Relaxed crystal structures

NaPaO3 (Pm-3m), relaxed in r2SCAN+rVV10:
{"group": "Pm-3m", "cell": {"a": 4.32}, "sites": [["Na", "1a", 0, 0, 0], ["Pa", "1b", 0.5, 0.5, 0.5], ["O", "3c", 0, 0.5, 0.5]]}
